Relaxed structures: Fm-3m BaO(100) on I-42d ZnGeP2(100)

4 cells of BaO(100) on 1 of ZnGeP2(100), with [001] along [010]; the film is strained by −1.5% and −3.2% in the plane and +1.9% along its normal. The learned potential PET-MAD placed the film on the substrate, for up to three pairs of terminations. DFT then relaxed up to 6 Å on each side of the interface, with the rest of the substrate held and the rest of the film rigid, and the same atoms of each slab alone.

The interface (28 Ba, 18 Ge, 28 O, 36 P and 18 Zn atoms), relaxed in r2SCAN+rVV10:
128
Lattice="5.4322 0 0 0 10.6814 0 0 0 57.6" pbc="T T F"
Ge 4.986 7.401 7.087
Zn 5.43 2.688 8.458
P 1.627 1.213 8.639
P 3.853 4.242 8.809
P 4.692 8.706 8.943
P 0.865 7.118 9.02
Zn 0.168 0.053 10.116
Ge 2.648 2.666 10.141
Zn 2.79 7.998 10.22
Ge 5.326 5.349 10.281
P 4.062 1.312 11.482
P 1.331 4.012 11.547
P 1.41 9.368 11.596
P 4.026 6.644 11.686
Ge 2.75 0.024 12.922
Zn 5.408 2.644 12.896
Ge 0.008 8.023 12.924
Zn 2.656 5.292 12.973
P 1.381 1.335 14.29
P 4.074 4.005 14.313
P 1.335 6.676 14.29
P 4.074 9.346 14.267
Zn 0 0 15.648
Ge 2.716 2.67 15.648
Ge 0 5.341 15.648
Zn 2.716 8.011 15.648
P 4.051 1.335 17.006
P 1.358 4.005 16.983
P 4.097 6.676 17.006
P 1.358 9.346 17.029
Ge 2.716 0 18.364
Zn 0 2.67 18.364
Zn 2.716 5.341 18.364
Ge 0 8.011 18.364
P 1.381 1.335 19.722
P 4.074 4.005 19.745
P 1.335 6.676 19.722
P 4.074 9.346 19.7
Zn 0 0 21.081
Ge 2.716 2.67 21.081
Ge 0 5.341 21.081
Zn 2.716 8.011 21.081
P 4.051 1.335 22.439
P 1.358 4.005 22.416
P 4.097 6.676 22.439
P 1.358 9.346 22.461
Ge 2.716 0 23.797
Zn 0 2.67 23.797
Zn 2.716 5.341 23.797
Ge 0 8.011 23.797
P 4.074 9.346 25.132
P 1.381 1.335 25.155
P 4.074 4.005 25.177
P 1.335 6.676 25.155
Zn 5.41 0.025 26.498
Ge 2.719 2.672 26.536
Ge 0.01 5.325 26.513
Zn 2.723 8.002 26.498
P 1.361 9.364 27.819
P 4.052 1.329 27.891
P 1.348 4.003 27.891
P 4.104 6.669 27.855
Ge 0.015 8.048 29.149
Ge 2.659 0.004 29.221
Zn 2.764 5.335 29.241
Zn 0.01 2.621 29.291
P 3.933 9.177 30.529
P 1.579 1.43 30.67
P 1.424 6.898 30.652
P 3.898 3.848 30.761
Ge 5.363 5.366 31.334
Zn 0.016 10.656 31.436
O 0.061 5.353 33.167
Ba 2.709 0.004 33.518
O 5.388 10.671 33.473
Ba 0.008 2.619 33.558
Ba 2.726 5.326 33.596
Ba 5.426 8.057 33.615
O 2.632 2.683 34.028
O 2.75 7.985 34.002
Ba 5.429 0.008 36.436
O 5.416 2.693 36.403
O 2.736 5.34 36.396
O 0.006 7.989 36.395
O 2.708 10.677 36.447
Ba 2.71 2.654 36.495
Ba 0.006 5.333 36.517
Ba 2.719 8.024 36.489
Ba 2.715 -0.001 39.288
O 5.431 -0.001 39.288
O 2.715 2.67 39.288
Ba 5.431 2.67 39.288
Ba 2.715 5.34 39.288
O 5.431 5.34 39.288
O 2.715 8.01 39.288
Ba 5.431 8.01 39.288
O 2.715 -0.001 42.099
Ba 5.431 -0.001 42.099
Ba 2.715 2.67 42.099
O 5.431 2.67 42.099
O 2.715 5.34 42.099
Ba 5.431 5.34 42.099
Ba 2.715 8.01 42.099
O 5.431 8.01 42.099
Ba 2.715 -0.001 44.91
O 5.431 -0.001 44.91
O 2.715 2.67 44.91
Ba 5.431 2.67 44.91
Ba 2.715 5.34 44.91
O 5.431 5.34 44.91
O 2.715 8.01 44.91
Ba 5.431 8.01 44.91
Ba 0.001 0.001 47.733
Ba 2.717 2.671 47.733
Ba 0.001 5.341 47.733
Ba 2.717 8.012 47.733
O 2.707 0 47.799
O 5.424 2.671 47.799
O 2.707 5.341 47.799
O 5.424 8.011 47.799
O 2.713 2.66 50.357
O 5.429 5.33 50.357
O 2.713 8.001 50.357
O 5.429 10.671 50.357
Ba 5.431 2.667 50.527
Ba 2.715 5.337 50.527
Ba 5.431 8.007 50.527
Ba 2.715 10.678 50.527

The strained slab of Fm-3m BaO(100) alone (28 Ba and 28 O atoms), relaxed in r2SCAN+rVV10:
56
Lattice="5.4322 0 0 0 10.6814 0 0 0 30.24" pbc="T T F"
Ba 2.719 0.005 6.703
Ba 0.002 2.676 6.704
Ba 2.718 5.346 6.705
Ba 0.002 8.016 6.704
O 5.428 0.003 6.863
O 2.712 2.673 6.864
O 5.43 5.343 6.864
O 2.714 8.014 6.864
O 2.716 0.005 9.392
O 0.001 2.676 9.392
O 2.716 5.346 9.392
O 0 8.017 9.392
Ba 0.002 0.006 9.489
Ba 2.719 2.676 9.49
Ba 0.002 5.346 9.491
Ba 2.718 8.017 9.491
O 0.003 0.007 12.313
Ba 2.719 0.007 12.313
Ba 0.003 2.678 12.313
O 2.719 2.678 12.313
O 0.003 5.348 12.313
Ba 2.719 5.348 12.313
Ba 0.003 8.018 12.313
O 2.719 8.018 12.313
Ba 0.003 0.007 15.125
O 2.719 0.007 15.125
O 0.003 2.678 15.125
Ba 2.719 2.678 15.125
Ba 0.003 5.348 15.125
O 2.719 5.348 15.125
O 0.003 8.018 15.125
Ba 2.719 8.018 15.125
O 0.003 0.007 17.936
Ba 2.719 0.007 17.936
Ba 0.003 2.678 17.936
O 2.719 2.678 17.936
O 0.003 5.348 17.936
Ba 2.719 5.348 17.936
Ba 0.003 8.018 17.936
O 2.719 8.018 17.936
Ba 0.005 0.009 20.759
O 2.712 0.008 20.825
Ba 2.721 2.679 20.759
O 5.428 2.679 20.825
Ba 0.005 5.349 20.759
O 2.712 5.349 20.825
Ba 2.721 8.02 20.759
O 5.428 8.019 20.825
O 2.717 2.668 23.383
O 0.001 5.338 23.383
O 2.717 8.009 23.383
O 0.001 10.679 23.383
Ba 2.719 0.004 23.552
Ba 0.003 2.675 23.552
Ba 2.719 5.345 23.552
Ba 0.003 8.015 23.552

The interface (28 Ba, 18 Ge, 28 O, 36 P and 18 Zn atoms), relaxed in r2SCAN+rVV10:
128
Lattice="5.4322 0 0 0 10.6814 0 0 0 57.6" pbc="T T F"
P 0.943 2.16 7.288
P 4.784 3.75 7.38
Ge 2.767 2.897 8.702
Ge 0.439 5.463 8.749
Zn 0.286 0.52 8.816
Zn 2.168 7.295 9.011
P 1.314 9.345 9.929
P 3.925 1.32 10.008
P 4.154 6.573 9.988
P 1.47 4.04 10.259
Ge 5.351 8.049 11.331
Zn 5.408 2.621 11.377
Ge 2.682 10.638 11.38
Zn 2.788 5.4 11.528
P 4.054 9.352 12.731
P 1.363 1.303 12.758
P 4.106 3.991 12.804
P 1.297 6.748 12.752
Zn 0 0 14.117
Ge 2.716 2.67 14.117
Ge 0 5.341 14.117
Zn 2.716 8.011 14.117
P 4.051 1.335 15.475
P 1.358 4.005 15.452
P 4.097 6.676 15.475
P 1.358 9.346 15.498
Ge 2.716 0 16.833
Zn 0 2.67 16.833
Zn 2.716 5.341 16.833
Ge 0 8.011 16.833
P 1.381 1.335 18.191
P 4.074 4.005 18.214
P 1.335 6.676 18.191
P 4.074 9.346 18.169
Zn 0 0 19.549
Ge 2.716 2.67 19.549
Ge 0 5.341 19.549
Zn 2.716 8.011 19.549
P 4.051 1.335 20.907
P 1.358 4.005 20.885
P 4.097 6.676 20.907
P 1.358 9.346 20.93
Ge 2.716 0 22.265
Zn 0 2.67 22.265
Zn 2.716 5.341 22.265
Ge 0 8.011 22.265
P 1.381 1.335 23.624
P 4.074 4.005 23.646
P 1.335 6.676 23.624
P 4.074 9.346 23.601
Zn 0 0 24.982
Ge 2.716 2.67 24.982
Ge 0 5.341 24.982
Zn 2.716 8.011 24.982
P 4.101 1.379 26.349
P 1.358 4.01 26.32
P 1.362 9.344 26.306
P 4.061 6.641 26.379
Ge 2.738 10.674 27.601
Ge 0.051 7.991 27.651
Zn 0.019 2.749 27.78
Zn 2.654 5.267 27.825
P 4.063 9.324 28.946
P 1.528 1.338 29.039
P 4.105 4.022 29.221
P 1.117 6.621 29.168
Zn 3.129 7.422 29.905
Zn 0.001 0.103 30.132
Ge 2.98 2.427 30.508
Ge 4.852 5.807 30.648
P 3.862 0.569 31.753
P 1.445 3.625 31.854
O 4.137 1.062 33.33
Ba 1.476 6.389 33.343
Ba 1.341 0.731 33.443
Ba 4.224 3.813 33.408
Ba 4.161 8.696 33.51
O 1.592 3.464 33.566
O 1.403 8.894 33.797
O 4.037 6.269 33.943
O 1.448 0.911 36.237
O 4.173 8.962 36.23
Ba 4.161 0.905 36.308
O 4.2 3.519 36.267
Ba 1.475 3.591 36.294
O 1.437 6.202 36.399
Ba 4.17 6.227 36.434
Ba 1.456 8.873 36.373
Ba 1.448 0.905 39.158
O 4.164 0.905 39.158
O 1.448 3.575 39.158
Ba 4.164 3.575 39.158
Ba 1.448 6.245 39.158
O 4.164 6.245 39.158
O 1.448 8.916 39.158
Ba 4.164 8.916 39.158
O 1.448 0.905 41.97
Ba 4.164 0.905 41.97
Ba 1.448 3.575 41.97
O 4.164 3.575 41.97
O 1.448 6.245 41.97
Ba 4.164 6.245 41.97
Ba 1.448 8.916 41.97
O 4.164 8.916 41.97
Ba 1.448 0.905 44.781
O 4.164 0.905 44.781
O 1.448 3.575 44.781
Ba 4.164 3.575 44.781
Ba 1.448 6.245 44.781
O 4.164 6.245 44.781
O 1.448 8.916 44.781
Ba 4.164 8.916 44.781
Ba 4.166 0.906 47.604
Ba 1.45 3.577 47.604
Ba 4.166 6.247 47.604
Ba 1.45 8.917 47.604
O 1.44 0.906 47.67
O 4.156 3.576 47.67
O 1.44 6.246 47.67
O 4.156 8.917 47.67
O 4.162 0.895 50.228
O 1.446 3.565 50.228
O 4.162 6.236 50.228
O 1.446 8.906 50.228
Ba 1.448 0.902 50.397
Ba 4.164 3.572 50.397
Ba 1.448 6.243 50.397
Ba 4.164 8.913 50.397
